Relaxed point defects in In4GeS4 (Pa-3)

Each is one defect in a periodic cell, named by the atoms that it adds and removes. Nearby atoms may have rearranged, and its site needn't be the most stable one. Unless it was free, the lattice is the bulk crystal's, which may come from another functional.

Zn in place of one Ge atom (Ge7In32S32Zn, charge -2), relaxed in r2SCAN:
72
Lattice="12.3045 0 0 0 12.3045 0 0 0 12.3045" pbc="T T T"
In 11.616 2.749 0.442
In 6.871 8.949 0.445
In 8.915 5.715 0.737
In 9.559 11.92 0.789
S 9.112 2.115 0.922
S 11.324 5.238 0.924
S 9.243 8.238 0.948
S 7.106 11.37 0.95
Zn 1.172 1.174 1.175
Ge 4.901 7.4 1.247
S 5.237 3.05 2.087
S 0.936 9.108 2.106
In 2.656 2.66 2.652
In 0.446 11.611 2.742
In 5.706 5.407 2.764
In 3.369 8.887 2.767
S 2.093 5.241 3.044
S 8.229 5.234 3.126
S 4.083 11.327 3.065
S 10.165 11.33 3.169
In 11.897 5.43 3.331
In 8.891 2.772 3.357
In 9.539 8.902 3.401
In 6.598 11.548 3.385
S 11.328 3.071 4.074
S 7.084 9.162 4.083
Ge 7.409 1.247 4.891
Ge 11.069 7.388 4.889
S 3.052 2.089 5.232
S 5.216 5.208 5.208
S 3.138 8.223 5.229
S 0.93 11.32 5.233
In 2.771 5.701 5.402
In 3.338 11.892 5.424
In 5.411 2.764 5.696
In 0.748 8.908 5.715
In 11.55 3.392 6.588
In 6.883 9.545 6.596
In 8.951 0.449 6.869
In 9.54 6.605 6.878
S 11.375 0.957 7.096
S 9.16 4.093 7.078
S 7.105 7.111 7.102
S 9.265 10.231 7.113
Ge 1.252 4.895 7.397
Ge 4.891 11.069 7.385
S 5.237 3.129 8.22
S 0.957 9.239 8.239
In 5.716 0.743 8.912
In 2.776 3.368 8.884
In 0.453 6.868 8.946
In 3.408 9.539 8.904
S 2.119 0.934 9.111
S 8.24 0.953 9.24
S 4.091 7.084 9.158
S 10.234 7.11 9.259
In 8.906 3.407 9.531
In 6.602 6.883 9.536
In 11.92 0.797 9.552
In 9.583 9.578 9.577
S 11.334 3.178 10.165
S 7.116 9.264 10.227
Ge 7.389 4.894 11.062
Ge 11.099 11.099 11.092
S 5.235 0.931 11.323
S 3.075 4.081 11.324
S 3.174 10.167 11.333
S 0.961 7.1 11.369
In 3.395 6.594 11.547
In 2.748 0.448 11.614
In 5.434 3.337 11.891
In 0.794 9.555 11.91

Zn in place of one Ge atom (Ge7In32S32Zn), relaxed in r2SCAN:
72
Lattice="12.3045 0 0 0 12.3045 0 0 0 12.3045" pbc="T T T"
In 11.463 2.866 0.388
In 6.904 8.928 0.463
In 9.592 11.964 0.713
Zn 1.162 1.348 0.765
In 8.84 5.764 0.772
S 9.06 2.143 0.888
S 11.264 5.294 0.936
S 9.287 8.276 0.952
S 7.168 11.359 0.968
Ge 4.902 7.349 1.218
S 4.957 2.886 2.098
S 1.047 9.558 2.051
In 5.556 5.288 2.749
In 3.427 8.925 2.705
In 2.544 2.404 3.02
S 1.991 4.923 3.036
In 0.717 11.914 2.989
S 8.089 5.167 3.101
S 4.131 11.345 3.121
S 10.424 11.539 3.069
In 8.851 2.75 3.351
In 11.802 5.401 3.358
In 9.695 9.06 3.357
In 6.638 11.593 3.388
S 11.272 3.053 4.077
S 7.24 9.244 4.068
Ge 7.42 1.247 4.923
Ge 11.068 7.424 4.88
S 3.103 8.124 5.114
S 5.153 5.175 5.204
S 3.059 1.985 5.43
In 2.706 5.616 5.389
S 1.029 11.338 5.378
In 3.475 11.773 5.541
In 0.78 8.873 5.713
In 5.454 2.769 5.753
In 11.496 3.413 6.605
In 6.985 9.527 6.578
In 8.959 0.441 6.889
In 9.523 6.623 6.871
S 11.375 0.975 7.054
S 9.121 4.115 7.078
S 7.088 7.096 7.081
S 9.341 10.23 7.116
Ge 1.211 4.884 7.423
Ge 5.017 10.995 7.462
S 1.008 9.217 8.228
S 5.234 3.108 8.265
In 5.772 0.727 8.93
In 2.757 3.346 8.881
In 3.463 9.451 8.871
In 0.433 6.869 8.973
S 2.126 0.897 9.059
S 4.074 7 9.154
S 8.275 0.962 9.259
S 10.219 7.112 9.258
In 11.918 0.825 9.494
In 8.864 3.434 9.536
In 6.59 6.874 9.526
In 9.574 9.57 9.578
S 11.314 3.207 10.132
S 7.12 9.248 10.243
Ge 11.107 11.139 11.023
Ge 7.339 4.899 11.095
S 5.287 0.899 11.346
S 2.98 4.027 11.347
S 3.224 10.132 11.295
S 0.937 7.141 11.411
In 2.857 0.344 11.468
In 3.359 6.558 11.54
In 0.805 9.616 11.812
In 5.351 3.32 11.894

Zn in place of one Ge atom (Ge7In32S32Zn, charge +2), relaxed in r2SCAN:
72
Lattice="12.3045 0 0 0 12.3045 0 0 0 12.3045" pbc="T T T"
Zn 1.906 2.341 0.21
In 6.866 8.983 0.397
In 11.668 3.056 0.696
In 9.568 11.852 0.664
In 8.832 5.752 0.775
S 7.127 11.41 0.939
S 9.408 2.072 1.025
S 11.292 5.454 1.033
S 9.215 8.263 0.989
Ge 4.932 7.396 1.23
S 4.929 3.008 1.993
S 1.039 9.007 1.986
In 5.644 5.359 2.713
In 2.496 3.057 2.815
In 3.497 8.888 2.827
S 3.995 11.379 2.98
S 8.141 5.157 3.124
S 1.99 5.47 3.098
S 10.088 11.336 3.133
In 0.116 10.799 3.222
In 8.901 2.743 3.45
In 6.525 11.578 3.355
In 11.766 5.576 3.478
In 9.339 8.825 3.45
S 11.358 3.138 4.057
S 6.935 9.172 4.063
Ge 7.362 1.219 4.914
Ge 10.974 7.504 5.023
S 2.908 2.094 5.111
S 5.174 5.205 5.15
S 3.119 8.303 5.294
S 0.933 11.361 5.39
In 3.409 11.877 5.375
In 2.786 5.793 5.494
In 5.347 2.771 5.62
In 0.737 8.881 5.931
In 11.583 3.402 6.581
In 6.886 9.51 6.593
In 8.935 0.452 6.9
In 9.498 6.58 6.981
S 11.359 0.986 7.097
S 7.067 7.068 7.082
S 9.267 10.229 7.074
S 9.233 4.072 7.191
Ge 1.245 4.902 7.407
Ge 4.945 11.084 7.37
S 5.219 3.109 8.136
S 0.98 9.221 8.383
In 2.761 3.26 8.743
In 5.829 0.763 8.848
S 2.16 0.811 8.907
In 3.487 9.513 8.878
In 0.428 6.808 9.002
S 4.091 7.047 9.176
S 8.331 0.946 9.291
S 10.222 7.1 9.336
In 11.991 0.734 9.507
In 6.61 6.848 9.519
In 9.545 9.558 9.524
In 9.064 3.371 9.648
S 7.097 9.25 10.192
S 11.565 3.082 10.388
Ge 11.098 11.062 10.997
Ge 7.429 4.871 11.058
S 3.051 4.031 11.233
S 5.338 0.881 11.256
S 3.181 10.138 11.343
In 2.886 0.322 11.361
S 0.956 7.044 11.415
In 3.39 6.64 11.558
In 0.763 9.513 11.741
In 5.448 3.292 11.785

Zn in place of one Ge atom (Ge7In32S32Zn, charge +4), loosely relaxed in r2SCAN:
72
Lattice="12.3045 0 0 0 12.3045 0 0 0 12.3045" pbc="T T T"
In 11.4 2.884 0.41
In 6.883 8.963 0.372
In 8.952 5.787 0.707
In 9.49 11.814 0.72
S 9.189 2.038 0.981
S 11.361 5.301 0.956
S 9.252 8.289 0.95
S 7.067 11.372 0.955
Ge 4.953 7.441 1.268
S 5.345 3.058 2.03
S 1.037 8.993 2.007
In 5.936 5.489 2.7
In 3.501 8.932 2.839
S 2.022 5.393 3.046
S 3.985 11.42 3.005
S 8.362 5.242 3.149
In 0.1 10.8 3.226
S 10.066 11.318 3.165
In 8.956 2.756 3.444
In 11.777 5.425 3.412
In 9.345 8.789 3.439
In 6.51 11.56 3.371
In 3.397 3.416 3.501
S 11.418 3.008 4.017
S 6.932 9.151 4.066
Ge 7.462 1.179 4.89
Ge 11.008 7.418 4.95
S 4.973 4.985 5.01
S 3.118 8.386 5.322
S 0.933 11.386 5.383
In 3.428 11.778 5.416
S 3.114 2.009 5.488
In 2.643 5.959 5.497
In 5.598 2.677 5.929
In 0.667 8.916 5.933
In 11.514 3.345 6.532
In 6.86 9.444 6.595
In 8.976 0.345 6.855
In 9.453 6.56 6.892
S 9.129 4.039 7.005
S 6.985 6.987 7.022
S 11.381 0.928 7.103
S 9.255 10.135 7.069
Ge 1.14 4.925 7.376
Ge 4.926 11.014 7.432
S 5.326 3.116 8.368
S 0.91 9.22 8.393
In 2.832 3.431 8.662
In 3.412 9.41 8.84
In 5.886 0.67 8.922
In 0.347 6.809 9.013
S 1.953 1.041 9.11
S 4.032 6.995 9.194
S 8.345 0.93 9.259
S 10.141 7.048 9.29
In 8.88 3.436 9.458
In 6.563 6.875 9.481
In 9.502 9.508 9.525
In 11.687 0.784 9.559
S 11.321 3.195 10.168
S 7.046 9.269 10.167
In 3.139 0.143 10.967
Ge 7.454 4.956 11.026
Ge 10.993 11.045 11.038
S 3.148 4.108 11.213
S 5.351 0.924 11.396
S 0.936 7.054 11.417
S 3.111 10.084 11.384
In 3.38 6.709 11.617
In 5.526 3.398 11.817
In 0.646 9.5 11.793
Zn 1.595 2.861 12.292

Zn in place of one Ge atom (Ge7In32S32Zn, charge -1, atomic moments summing to 0.6 μB), relaxed in r2SCAN:
72
Lattice="12.3045 0 0 0 12.3045 0 0 0 12.3045" pbc="T T T"
In 6.87 8.958 0.435
In 11.652 2.839 0.521
In 8.897 5.73 0.745
In 9.555 11.898 0.794
S 9.192 2.11 0.943
S 11.325 5.294 0.948
S 7.101 11.379 0.949
S 9.236 8.245 0.96
Zn 1.161 1.101 1.171
Ge 4.894 7.413 1.233
S 5.199 3.045 2.033
S 0.911 9.085 2.11
In 2.703 2.79 2.61
In 5.696 5.422 2.747
In 3.354 8.883 2.755
In 0.417 11.556 2.767
S 2.057 5.248 3.012
S 4.074 11.323 3.036
S 8.206 5.207 3.12
S 10.158 11.323 3.18
In 8.891 2.753 3.377
In 11.844 5.453 3.37
In 9.514 8.896 3.416
In 6.592 11.534 3.383
S 11.332 3.075 4.076
S 7.062 9.152 4.086
Ge 7.4 1.228 4.895
Ge 11.049 7.409 4.924
S 3.005 2.067 5.103
S 5.199 5.191 5.18
S 3.122 8.205 5.213
S 0.921 11.318 5.241
In 2.763 5.689 5.401
In 3.338 11.859 5.395
In 5.38 2.746 5.649
In 0.745 8.906 5.731
In 11.553 3.386 6.591
In 6.885 9.537 6.599
In 8.958 0.447 6.876
In 9.533 6.597 6.904
S 11.386 0.957 7.123
S 9.177 4.083 7.106
S 7.096 7.098 7.088
S 9.267 10.23 7.115
Ge 1.243 4.894 7.396
Ge 4.892 11.071 7.377
S 5.191 3.11 8.168
S 0.961 9.252 8.248
In 5.734 0.75 8.88
In 2.749 3.361 8.889
In 0.453 6.879 8.936
In 3.413 9.549 8.911
S 2.132 0.924 9.186
S 8.252 0.964 9.243
S 4.097 7.095 9.154
S 10.238 7.117 9.277
In 6.608 6.896 9.523
In 11.928 0.781 9.574
In 8.946 3.405 9.56
In 9.587 9.58 9.577
S 11.377 3.157 10.232
S 7.122 9.276 10.221
Ge 7.411 4.915 11.046
Ge 11.106 11.09 11.107
S 5.295 0.946 11.306
S 3.077 4.087 11.32
S 0.966 7.092 11.358
S 3.181 10.172 11.352
In 3.4 6.602 11.534
In 2.852 0.442 11.656
In 5.445 3.366 11.824
In 0.795 9.539 11.913

Zn in place of one Ge atom (Ge7In32S32Zn, charge +1, atomic moments summing to 0.6 μB), loosely relaxed in r2SCAN:
72
Lattice="12.3045 0 0 0 12.3045 0 0 0 12.3045" pbc="T T T"
Zn 1.755 2.21 0.443
In 6.846 8.981 0.399
In 11.587 2.989 0.475
In 8.849 5.756 0.749
In 9.534 11.918 0.652
S 7.109 11.403 0.948
S 9.267 2.123 0.96
S 11.287 5.405 0.975
S 9.206 8.278 0.954
Ge 4.929 7.376 1.242
S 1.04 9.041 1.977
S 5.207 3.033 2.078
In 2.706 2.899 2.808
In 5.723 5.4 2.776
In 3.493 8.872 2.833
S 4.005 11.367 3.013
S 8.227 5.238 3.148
S 2.068 5.363 3.096
S 10.105 11.362 3.107
In 0.144 10.867 3.198
In 8.917 2.791 3.412
In 11.847 5.499 3.394
In 9.384 8.83 3.415
In 6.533 11.604 3.364
S 11.37 3.103 4.049
S 6.983 9.199 4.068
Ge 7.393 1.259 4.897
Ge 11.02 7.448 4.944
S 3.004 2.085 5.199
S 5.204 5.221 5.205
S 3.127 8.273 5.291
S 0.947 11.348 5.39
In 3.425 11.88 5.41
In 2.788 5.751 5.483
In 5.406 2.79 5.696
In 0.741 8.856 5.899
In 11.549 3.414 6.57
In 6.89 9.535 6.599
In 8.937 0.451 6.873
In 9.502 6.599 6.916
S 11.356 0.985 7.061
S 9.167 4.09 7.08
S 7.073 7.103 7.095
S 9.276 10.229 7.069
Ge 1.248 4.879 7.419
Ge 4.926 11.063 7.404
S 5.216 3.121 8.211
S 0.969 9.211 8.361
In 2.752 3.281 8.843
In 5.785 0.751 8.883
In 3.467 9.48 8.894
S 2.13 0.841 8.989
In 0.416 6.799 8.992
S 4.072 7.017 9.205
S 8.291 0.956 9.25
S 10.209 7.109 9.29
In 11.94 0.799 9.49
In 8.937 3.411 9.538
In 6.594 6.866 9.531
In 9.547 9.569 9.525
S 11.391 3.172 10.188
S 7.091 9.268 10.192
Ge 11.086 11.107 10.994
Ge 7.385 4.882 11.057
S 5.319 0.887 11.29
S 3.188 10.131 11.34
S 2.998 3.963 11.365
S 0.945 7.068 11.404
In 2.856 0.33 11.459
In 3.366 6.556 11.593
In 0.767 9.543 11.724
In 5.44 3.292 11.858

Zn in place of one Ge atom (Ge7In32S32Zn, charge +3, atomic moments summing to 0.6 μB), loosely relaxed in r2SCAN:
72
Lattice="12.3045 0 0 0 12.3045 0 0 0 12.3045" pbc="T T T"
Zn 1.695 2.472 0.042
In 11.472 2.945 0.402
In 6.873 8.982 0.361
In 8.914 5.778 0.7
In 9.515 11.866 0.671
S 9.233 8.285 0.939
S 7.093 11.39 0.944
S 9.226 2.084 0.956
S 11.337 5.351 0.955
Ge 4.94 7.439 1.237
S 5.33 3.059 2.002
S 1.03 9.017 1.998
In 5.918 5.485 2.668
In 3.489 8.918 2.821
S 3.995 11.406 2.997
S 8.34 5.244 3.148
S 2.006 5.398 3.069
S 10.079 11.337 3.127
In 0.115 10.836 3.213
In 8.943 2.758 3.419
In 11.76 5.441 3.407
In 9.359 8.809 3.418
In 6.522 11.57 3.36
In 3.391 3.414 3.475
S 11.399 3.029 4.018
S 6.947 9.164 4.059
Ge 7.46 1.19 4.893
Ge 10.998 7.43 4.95
S 4.972 4.983 4.991
S 3.12 8.367 5.304
S 0.942 11.376 5.383
In 3.439 11.77 5.411
S 3.101 2.002 5.454
In 2.648 5.937 5.522
In 5.576 2.677 5.929
In 0.679 8.904 5.924
In 11.518 3.365 6.538
In 6.864 9.454 6.594
In 8.955 0.357 6.879
In 9.45 6.562 6.899
S 9.135 4.044 7.029
S 6.986 6.994 7.017
S 11.363 0.941 7.066
S 9.261 10.145 7.056
Ge 1.165 4.898 7.415
Ge 4.933 11.019 7.425
S 5.285 3.131 8.358
S 0.92 9.219 8.382
In 2.775 3.334 8.739
In 5.805 0.679 8.939
In 3.415 9.494 8.905
In 0.362 6.808 9.015
S 2.091 0.904 9.071
S 4.035 7.043 9.198
S 8.299 0.916 9.26
S 10.152 7.06 9.285
In 11.857 0.772 9.495
In 8.901 3.392 9.487
In 6.561 6.871 9.481
In 9.531 9.528 9.517
S 11.366 3.168 10.148
S 7.072 9.265 10.157
Ge 7.424 4.925 11.016
Ge 11.04 11.079 11
S 3.055 4.068 11.278
In 2.919 0.327 11.401
S 5.322 0.906 11.363
S 0.927 7.075 11.419
S 3.131 10.162 11.385
In 3.362 6.671 11.595
In 5.467 3.354 11.759
In 0.7 9.534 11.762
